Relaxed structures: Fm-3m Al(111) on Fm-3m Ni(111)

7 cells of Al(111) on 9 of Ni(111), with [12-3] along [10-1]; the film is strained by −1.1% and −1.1% in the plane and +1.1% along its normal. The learned potential PET-MAD placed the film on the substrate, for up to three pairs of terminations. DFT then relaxed up to 6 Å on each side of the interface, with the rest of the substrate held and the rest of the film rigid, and the same atoms of each slab alone.

The interface (Al42Ni54), relaxed in r2SCAN+rVV10:
96
Lattice="7.3588 0 0 -3.6794 6.3729 0 0 0 38.4" pbc="T T F"
Ni 1.226 0.708 7.4
Ni 3.679 0.708 7.4
Ni 6.132 0.708 7.4
Ni 0 2.832 7.4
Ni 2.453 2.832 7.4
Ni 4.906 2.832 7.4
Ni -1.226 4.957 7.4
Ni 1.227 4.957 7.4
Ni 3.679 4.957 7.4
Ni 0 1.416 9.403
Ni 2.453 1.416 9.403
Ni 4.906 1.416 9.403
Ni -1.226 3.541 9.403
Ni 1.226 3.541 9.403
Ni 3.679 3.541 9.403
Ni -2.453 5.665 9.403
Ni 0 5.665 9.403
Ni 2.453 5.665 9.403
Ni 0 0 11.406
Ni 2.453 0 11.406
Ni 4.906 0 11.406
Ni -1.226 2.124 11.406
Ni 1.226 2.124 11.406
Ni 3.679 2.124 11.406
Ni -2.453 4.249 11.406
Ni 0 4.249 11.406
Ni 2.453 4.249 11.406
Ni 1.223 0.713 13.396
Ni 3.685 0.708 13.397
Ni 6.14 0.708 13.414
Ni -0.004 2.839 13.414
Ni 2.448 2.839 13.403
Ni 4.902 2.825 13.415
Ni 3.675 4.949 13.403
Ni -1.23 4.951 13.397
Ni 1.234 4.957 13.403
Ni 0.011 1.444 15.416
Ni 2.464 1.436 15.358
Ni 4.926 1.394 15.415
Ni -1.253 3.534 15.416
Ni 3.666 3.529 15.422
Ni 1.224 3.559 15.423
Ni 0.009 5.647 15.36
Ni -2.474 5.664 15.359
Ni 2.47 5.659 15.423
Ni 2.448 0.004 17.239
Ni 0.025 0.087 17.432
Ni 3.743 2.056 17.429
Ni 1.315 2.163 17.423
Ni -0.092 4.233 17.433
Ni 4.83 4.307 17.426
Ni 1.21 6.277 17.425
Ni -1.225 2.124 17.509
Ni 2.453 4.249 17.537
Al 5.031 1.03 19.433
Al 0.282 1.697 19.433
Al 2.848 2.729 19.448
Al -1.606 3.624 19.432
Al 0.957 4.658 19.449
Al 3.579 5.334 19.448
Al -1.211 6.364 19.488
Al 6.655 0.589 21.734
Al 1.919 1.511 21.749
Al 4.556 2.446 21.735
Al -0.146 3.335 21.734
Al 2.462 4.247 21.76
Al -2.256 5.144 21.75
Al 0.364 6.087 21.751
Al 0.882 0.304 24.075
Al 3.511 1.214 24.075
Al -1.22 2.124 24.075
Al 1.408 3.035 24.075
Al 4.036 3.945 24.075
Al -0.695 4.856 24.075
Al 1.934 5.766 24.075
Al 2.459 0 26.396
Al 5.088 0.91 26.396
Al 0.357 1.821 26.396
Al 2.985 2.731 26.396
Al -1.746 3.642 26.396
Al 0.882 4.552 26.396
Al 3.511 5.463 26.396
Al 6.668 0.602 28.711
Al 1.938 1.513 28.711
Al 4.566 2.423 28.711
Al -0.165 3.334 28.711
Al 2.463 4.244 28.711
Al -2.267 5.154 28.711
Al 0.361 6.065 28.711
Al 0.885 0.292 31.045
Al 3.513 1.202 31.045
Al -1.218 2.113 31.045
Al 1.41 3.023 31.045
Al 4.039 3.934 31.045
Al -0.692 4.844 31.045
Al 1.936 5.755 31.045

The strained slab of Fm-3m Al(111) alone (Al42), relaxed in r2SCAN+rVV10:
42
Lattice="7.3588 0 0 -3.6794 6.3729 0 0 0 25.6" pbc="T T F"
Al 5.113 0.898 6.955
Al 0.382 1.808 6.955
Al 3.01 2.718 6.955
Al -1.72 3.629 6.955
Al 0.908 4.539 6.955
Al 3.536 5.45 6.955
Al -1.195 6.36 6.955
Al 6.671 0.599 9.303
Al 1.94 1.51 9.303
Al 4.568 2.42 9.303
Al -0.163 3.331 9.303
Al 2.466 4.241 9.303
Al -2.265 5.152 9.303
Al 0.363 6.062 9.303
Al 0.888 0.301 11.64
Al 3.516 1.212 11.64
Al -1.214 2.122 11.64
Al 1.414 3.032 11.64
Al 4.042 3.943 11.64
Al -0.689 4.853 11.64
Al 1.939 5.764 11.64
Al 5.093 0.908 13.961
Al 0.363 1.818 13.961
Al 2.991 2.729 13.961
Al -1.74 3.639 13.961
Al 0.888 4.55 13.961
Al 3.516 5.46 13.961
Al -1.214 6.37 13.961
Al 6.674 0.6 16.276
Al 1.944 1.51 16.276
Al 4.572 2.421 16.276
Al -0.159 3.331 16.276
Al 2.469 4.242 16.276
Al -2.261 5.152 16.276
Al 0.367 6.062 16.276
Al 0.891 0.29 18.61
Al 3.519 1.2 18.61
Al -1.212 2.11 18.61
Al 1.416 3.021 18.61
Al 4.044 3.931 18.61
Al -0.686 4.842 18.61
Al 1.942 5.752 18.61
